Relaxed structures from a DFT study of interstitial O in amorphous InGaZnO4

They can include metastable forms and reference structures, such as a clean host or a free molecule. Learned potentials proposed many of the starting structures, and made any amorphous part.

A periodic cell (24 Ga, 24 In, 97 O and 24 Zn atoms, charge -2), relaxed in r2SCAN:
169
Lattice="12.9342 0 0 0 12.9342 0 0 0 12.9342" pbc="T T T"
O 1.044 1.38 0.014
Zn 5.495 0.972 0.058
In 7.622 8.676 0.107
O 12.056 3.269 0.242
O 11.553 8.647 0.241
In 10.179 11.799 0.206
O 1.932 4.359 0.358
In 10.204 4.144 0.557
O 5.363 11.995 0.666
O 8.929 2.504 0.902
Zn 3.784 3.72 0.857
O 10.94 6.104 0.897
O 8.31 5.149 0.969
O 0.997 6.987 1.034
Zn 7.166 3.579 1.149
O 2.676 9.546 1.073
Zn 7.221 11.434 1.298
O 10.991 0.33 1.403
In 4.703 9.941 1.464
Ga 1.525 10.973 1.461
Zn 2.096 1.34 1.618
Zn 12.142 1.934 1.641
O 4.768 7.451 1.576
O 2.669 12.405 1.72
O 8.994 8.101 1.802
Ga 10.7 8.903 1.85
O 6.7 9.584 1.858
In 2.67 7.588 1.996
Zn 12.447 6.375 2.095
O 7.941 12.902 2.134
Ga 8.832 6.31 2.238
O 10.292 10.66 2.205
O 5.75 3.964 2.43
O 3.041 2.821 2.526
In 9.445 1.359 2.692
O 0.237 10.704 2.715
O 0.418 0.929 2.846
O 10.794 3.009 2.767
Zn 11.959 12.243 2.83
O 5.257 0.675 2.963
In 5.295 5.906 3.005
O 11.753 8.008 3.102
O 3.134 5.841 3.17
Ga 3.772 12.549 3.178
Zn 4.877 2.532 3.326
O 7.256 6.576 3.343
O 0.026 5.024 3.362
Zn 7.364 8.632 3.445
O 4.279 10.792 3.437
In 1.881 4.189 3.607
Ga 6.897 0.086 3.727
O 9.761 5.798 3.773
O 2.589 8.503 3.866
O 10.485 12.891 4.113
O 7.848 1.61 4.179
In 0.35 9.294 4.271
In 9.623 10.918 4.34
O 7.441 11.276 4.306
In 11.305 4.251 4.365
O 2.852 0.525 4.524
Ga 0.998 0.976 4.597
O 8.938 8.854 4.682
Ga 3.284 9.96 4.828
Zn 8.02 5.561 4.919
In 10.662 7.57 4.914
O 1.03 2.794 4.977
O 6.073 8.839 5.033
Zn 2.37 6.852 5.095
O 5.261 6.026 5.186
O 11.422 9.757 5.185
O 1.652 10.627 5.232
O 5.046 2.874 5.289
O 0.535 7.456 5.324
O 5.95 0.01 5.617
Ga 6.205 10.851 5.647
O 2.664 4.895 5.703
O 12.925 0.071 5.815
O 10.983 2.79 5.879
O 7.987 3.977 6.033
Ga 4.475 4.542 5.978
O 11.157 5.755 5.984
In 4.137 1.056 6.145
In 7.075 2.022 6.067
Ga 5.142 7.652 6.118
In 10.88 0.584 6.178
O 4.424 10.611 6.168
Zn 7.797 8.517 6.302
O 9.895 11.523 6.428
O 8.183 6.654 6.524
O 3.364 7.961 6.483
Zn 0.968 11.522 6.801
Ga 9.561 3.405 6.869
In 1.357 3.515 6.886
Ga 11.071 9.994 7.05
O 8.889 1.646 7.116
In 12.755 6.724 7.098
O 10.958 8.06 7.208
O 7.149 10.157 7.152
O 2.879 12.81 7.317
O 3.237 2.636 7.505
O 5.32 4.632 7.628
Zn 9.833 6.432 7.685
O 5.946 7.637 7.781
Ga 3.684 11.241 7.793
Zn 8.541 11.329 7.792
O 5.754 1.62 7.871
O 12.441 10.867 7.886
O 0.413 4.937 7.98
O 0.608 1.953 8.063
O 2.19 10.3 8.053
Ga 2.634 8.53 8.152
O 9.757 4.525 8.317
In 7.026 5.859 8.259
O 10.915 0.583 8.501
Ga 4.782 3.094 8.472
O 1.117 7.599 8.471
Zn 2.193 1.11 8.636
O 9.988 10.281 8.761
O 5.096 11.29 8.916
Zn 9.055 1.194 9.034
In 5.886 9.317 9.042
Zn 5.941 0.116 9.102
O 7.875 12.587 9.056
O 8.615 7.005 9.181
Ga 12.261 1.636 9.305
O 3.886 8.644 9.55
In 11.486 11.669 9.543
Zn 0.413 4.479 9.834
In 9.495 8.688 10.006
O 11.786 3.231 10.051
Ga 10.061 3.949 10.075
O 6.976 4.966 10.125
O 4.566 3.17 10.24
Zn 0.258 7.579 10.163
O 7.526 9.688 10.237
O 12.862 0.151 10.278
O 2.903 0.719 10.328
O 8.939 2.539 10.35
O 11.32 7.693 10.52
O 1.593 3.185 10.795
In 7.819 11.635 10.96
Ga 3.221 2.324 11.14
O 5.946 12.706 11.108
O 0.498 5.894 11.154
Zn 8.082 6.167 11.161
O 0.955 9.057 11.206
Zn 5.993 3.913 11.367
O 11.109 10.778 11.425
O 9.94 5.136 11.481
In 3.022 9.131 11.474
O 2.981 11.273 11.588
In 1.461 12.716 11.634
O 9.222 0.039 11.685
O 9.115 7.764 11.899
Ga 4.76 11.501 11.852
Zn 8.476 1.775 12.085
O 6.533 7.199 12.113
Ga 10.814 6.997 12.185
O 3.191 7.1 12.217
O 5.023 9.673 12.224
Ga 12.541 9.817 12.158
Ga 0.758 3.152 12.443
O 6.639 2.44 12.524
Ga 1.659 6.026 12.532
Ga 4.938 6.661 12.743
O 4.98 4.85 12.804
O 8.326 10.66 12.803
O 3.799 1.95 12.852
O 0.446 11.309 12.932

A periodic cell (24 Ga, 24 In, 97 O and 24 Zn atoms, charge -2), relaxed in HSE06:
169
Lattice="12.9342 0 0 0 12.9342 0 0 0 12.9342" pbc="T T T"
Zn 5.491 0.989 0.002
O 1.06 1.39 0.009
O 0.472 11.319 0.01
In 7.651 8.661 0.143
In 10.161 11.801 0.213
O 12.044 3.26 0.25
O 1.913 4.374 0.341
O 11.551 8.684 0.254
In 10.201 4.17 0.493
O 5.356 12.004 0.658
Zn 3.75 3.726 0.839
O 10.991 6.096 0.845
O 8.954 2.525 0.901
O 8.333 5.159 0.977
O 1.021 6.985 1.043
O 2.685 9.553 1.106
Zn 7.181 3.589 1.153
Zn 7.21 11.437 1.282
O 10.975 0.313 1.413
In 4.705 9.943 1.453
Ga 1.532 10.976 1.478
Zn 2.059 1.341 1.644
O 4.755 7.44 1.591
Zn 12.101 1.941 1.666
O 2.659 12.417 1.738
O 9.01 8.08 1.803
Ga 10.704 8.905 1.871
O 6.693 9.578 1.858
In 2.674 7.594 2.013
Zn 12.463 6.359 2.091
O 7.942 12.889 2.143
O 10.278 10.65 2.221
Ga 8.808 6.303 2.268
O 5.77 3.977 2.445
O 3.029 2.834 2.526
In 9.434 1.352 2.693
O 0.236 10.694 2.72
O 10.785 2.969 2.82
Zn 11.952 12.24 2.839
O 0.405 0.935 2.863
O 5.263 0.678 2.985
In 5.281 5.901 3.012
O 11.753 7.993 3.105
O 3.127 5.839 3.175
Ga 3.779 12.56 3.175
Zn 4.876 2.542 3.316
O 0.02 4.994 3.362
O 7.239 6.575 3.351
O 4.276 10.801 3.414
Zn 7.346 8.632 3.459
In 1.883 4.193 3.626
Ga 6.9 0.076 3.733
O 9.754 5.793 3.782
O 2.604 8.501 3.877
O 10.474 12.871 4.127
O 7.851 1.591 4.182
In 0.345 9.29 4.276
O 7.443 11.271 4.318
In 11.298 4.242 4.37
In 9.621 10.909 4.355
O 2.857 0.527 4.524
Ga 1.003 0.982 4.606
O 8.944 8.842 4.682
Ga 3.281 9.98 4.795
Zn 8.017 5.55 4.932
In 10.667 7.566 4.909
O 1.058 2.792 4.993
Zn 2.38 6.855 5.109
O 6.076 8.828 5.05
O 5.245 6.03 5.186
O 11.424 9.738 5.187
O 1.647 10.623 5.213
O 5.052 2.875 5.287
O 0.542 7.459 5.321
O 5.951 0.007 5.627
O 2.673 4.886 5.702
Ga 6.21 10.848 5.657
O 12.924 0.078 5.818
O 10.993 2.781 5.884
O 8.008 3.939 6.001
Ga 4.481 4.538 5.98
O 11.166 5.762 5.967
In 4.149 1.067 6.127
In 7.087 2.009 6.061
Ga 5.136 7.649 6.129
O 4.423 10.598 6.139
In 10.882 0.575 6.171
Zn 7.794 8.505 6.294
O 9.907 11.5 6.437
O 8.146 6.633 6.545
O 3.366 7.928 6.513
Zn 0.953 11.505 6.786
Ga 9.563 3.383 6.86
In 1.377 3.515 6.893
O 8.899 1.624 7.102
In 12.756 6.725 7.084
Ga 11.072 9.976 7.053
O 7.154 10.152 7.147
O 10.949 8.046 7.2
O 2.915 12.821 7.302
O 3.257 2.64 7.491
O 5.333 4.634 7.622
Zn 9.816 6.411 7.669
O 5.933 7.654 7.797
Ga 3.687 11.24 7.755
Zn 8.554 11.298 7.811
O 5.777 1.629 7.867
O 12.439 10.848 7.887
O 0.444 4.953 7.961
O 2.198 10.304 8.023
O 0.629 1.967 8.073
Ga 2.62 8.533 8.149
O 9.764 4.504 8.3
In 6.995 5.892 8.293
O 10.934 0.57 8.498
Ga 4.798 3.094 8.46
O 1.086 7.631 8.456
Zn 2.213 1.103 8.62
O 10.006 10.266 8.783
O 5.097 11.286 8.873
Zn 9.067 1.171 9.02
In 5.87 9.331 9.04
Zn 5.958 0.101 9.081
O 7.887 12.568 9.068
O 8.618 6.996 9.18
Ga 12.276 1.631 9.298
O 3.872 8.666 9.546
In 11.505 11.661 9.537
Zn 0.418 4.486 9.822
O 11.788 3.228 10.03
In 9.479 8.672 9.996
Ga 10.061 3.931 10.054
O 6.945 4.994 10.136
O 4.547 3.176 10.221
Zn 0.254 7.603 10.164
O 7.521 9.699 10.206
O 12.872 0.143 10.268
O 2.883 0.73 10.331
O 8.956 2.516 10.335
O 11.315 7.723 10.535
O 1.577 3.192 10.802
In 7.804 11.624 10.966
Ga 3.202 2.337 11.125
O 0.533 5.915 11.128
O 5.934 12.684 11.098
Zn 8.091 6.159 11.176
O 0.953 9.073 11.221
Zn 5.953 3.927 11.37
O 11.136 10.83 11.443
O 9.911 5.112 11.454
In 3.015 9.141 11.463
O 2.969 11.281 11.58
In 1.456 12.727 11.637
O 9.171 0.025 11.726
O 9.117 7.776 11.896
Ga 4.741 11.503 11.86
Zn 8.481 1.79 12.084
O 3.199 7.119 12.207
Ga 10.828 7.065 12.204
O 6.543 7.21 12.157
O 4.992 9.68 12.226
Ga 12.549 9.848 12.17
Ga 0.746 3.155 12.449
O 6.648 2.462 12.521
Ga 1.668 6.044 12.521
O 3.808 1.975 12.822
O 4.96 4.869 12.814
Ga 4.936 6.677 12.755
O 8.32 10.643 12.802

A periodic cell (24 Ga, 24 In, 96 O and 24 Zn atoms), relaxed in r2SCAN:
168
Lattice="12.9342 0 0 0 12.9342 0 0 0 12.9342" pbc="T T T"
In 7.64 8.804 0.035
O 1.032 1.401 0.071
O 0.403 11.31 0.104
O 12.064 3.289 0.226
O 11.521 8.62 0.23
O 1.972 4.397 0.319
In 10.208 11.866 0.259
In 10.219 4.125 0.624
O 5.33 11.978 0.608
O 8.223 5.242 0.8
Zn 3.825 3.749 0.889
O 10.882 6.106 0.937
O 0.963 6.983 0.944
O 8.847 2.579 0.959
O 2.592 9.579 1.026
Zn 7.098 3.627 1.14
Zn 7.151 11.484 1.33
O 10.997 0.373 1.464
In 4.634 9.968 1.462
Zn 2.2 1.337 1.599
Zn 12.189 1.928 1.609
O 4.633 7.489 1.595
Ga 1.495 11.018 1.576
O 8.958 8.164 1.776
Ga 10.682 8.899 1.846
O 6.631 9.616 1.822
O 2.72 12.392 1.779
In 2.556 7.612 2.002
Ga 8.78 6.357 2.147
Zn 12.448 6.354 2.062
O 10.421 10.677 2.246
O 7.939 12.906 2.177
O 5.679 3.976 2.43
O 3.074 2.818 2.565
In 9.419 1.382 2.714
O 10.793 3.02 2.718
O 0.47 0.959 2.82
Zn 11.965 12.288 2.909
In 5.237 5.937 3.006
O 0.407 10.879 3.026
O 5.233 0.6 3.075
O 11.777 8.004 3.084
O 0.032 5.013 3.34
O 3.061 5.904 3.251
O 7.201 6.607 3.266
Ga 3.754 12.472 3.298
Zn 4.912 2.488 3.379
Zn 7.338 8.671 3.39
O 4.195 10.689 3.538
In 1.872 4.148 3.62
O 9.691 5.802 3.678
Ga 6.909 0.046 3.78
O 2.336 8.658 3.757
O 10.463 0.007 4.139
O 7.834 1.577 4.231
In 11.284 4.228 4.318
In 0.336 9.223 4.329
O 7.462 11.231 4.325
In 9.66 10.937 4.351
Ga 1.003 0.998 4.564
O 8.963 8.854 4.586
O 2.805 0.363 4.688
In 10.625 7.531 4.838
Zn 7.957 5.574 4.862
O 0.998 2.786 4.987
Zn 2.344 6.705 5.012
Ga 3.328 9.737 4.971
O 6.1 8.819 5.087
O 5.284 5.986 5.204
O 11.451 9.746 5.197
O 5.071 2.763 5.353
O 0.569 7.359 5.385
O 12.901 0.052 5.732
O 2.735 4.771 5.726
Ga 6.214 10.834 5.686
O 5.966 12.834 5.694
O 10.989 2.83 5.911
O 8.025 3.976 5.923
O 11.038 5.68 5.888
Ga 4.554 4.466 5.984
O 1.695 10.067 5.982
In 7.091 2.052 6.103
O 3.361 8.025 6.141
In 10.858 0.654 6.186
Ga 5.179 7.606 6.164
Zn 7.898 8.513 6.185
In 4.148 0.839 6.28
O 4.446 10.571 6.271
O 10.006 11.54 6.43
O 7.955 6.63 6.514
Zn 0.969 11.744 6.796
In 1.428 3.414 6.91
Ga 9.564 3.539 6.866
In 12.586 6.521 7.035
O 10.848 8.019 7.092
Ga 11.16 9.963 7.062
O 7.33 10.149 7.113
O 8.903 1.758 7.18
Ga 2.002 8.77 7.404
O 3.248 2.415 7.546
O 2.837 12.464 7.523
O 5.367 4.528 7.66
Zn 9.596 6.63 7.709
Zn 8.693 11.393 7.799
O 5.761 1.51 7.907
O 12.609 10.794 7.913
O 0.629 1.825 8.033
O 0.497 4.88 7.956
O 5.603 7.61 7.964
Ga 3.81 10.946 8.024
O 0.787 7.749 8.241
O 9.652 4.727 8.33
In 6.902 5.942 8.402
O 10.932 0.55 8.498
Ga 4.781 2.986 8.483
Zn 2.178 0.968 8.705
O 10.1 10.259 8.749
O 2.889 9.586 8.758
O 8.255 7.624 8.905
In 6.516 9.247 8.902
O 5.327 11.071 9.032
Zn 9.093 1.234 9.063
O 7.966 12.573 9.089
Zn 6.015 12.931 9.086
Ga 12.261 1.638 9.289
In 11.562 11.647 9.534
Zn 0.393 4.479 9.824
O 11.736 3.267 9.915
Ga 10.026 4.021 10.054
Zn 0.236 7.644 10.062
In 9.556 8.746 10.118
O 4.531 3.233 10.235
O 12.874 0.163 10.298
O 8.91 2.609 10.339
O 7.059 5.101 10.269
O 2.917 0.735 10.401
O 11.282 7.604 10.476
O 7.663 9.785 10.52
O 1.544 3.166 10.791
O 0.549 5.963 11.04
Ga 3.203 2.368 11.149
O 0.83 9.139 11.146
In 7.876 11.774 11.062
O 5.937 12.737 11.102
Zn 5.943 3.978 11.358
O 11.068 10.806 11.436
O 9.991 5.12 11.53
O 2.946 11.329 11.557
Zn 8.001 6.002 11.722
In 2.809 9.242 11.664
In 1.435 12.751 11.698
O 9.267 0.168 11.764
Ga 4.759 11.465 11.77
O 9.099 7.699 11.922
Zn 8.455 1.885 12.095
O 3.166 7.168 12.079
Ga 10.805 6.932 12.169
O 6.497 7.282 12.215
O 4.88 9.639 12.175
Ga 12.476 9.85 12.209
Ga 1.677 6.04 12.447
O 6.596 2.491 12.5
Ga 0.779 3.172 12.469
O 4.952 4.938 12.808
Ga 4.874 6.757 12.751
Zn 5.462 0.975 12.887
O 3.779 1.989 12.871
O 8.376 10.772 12.911
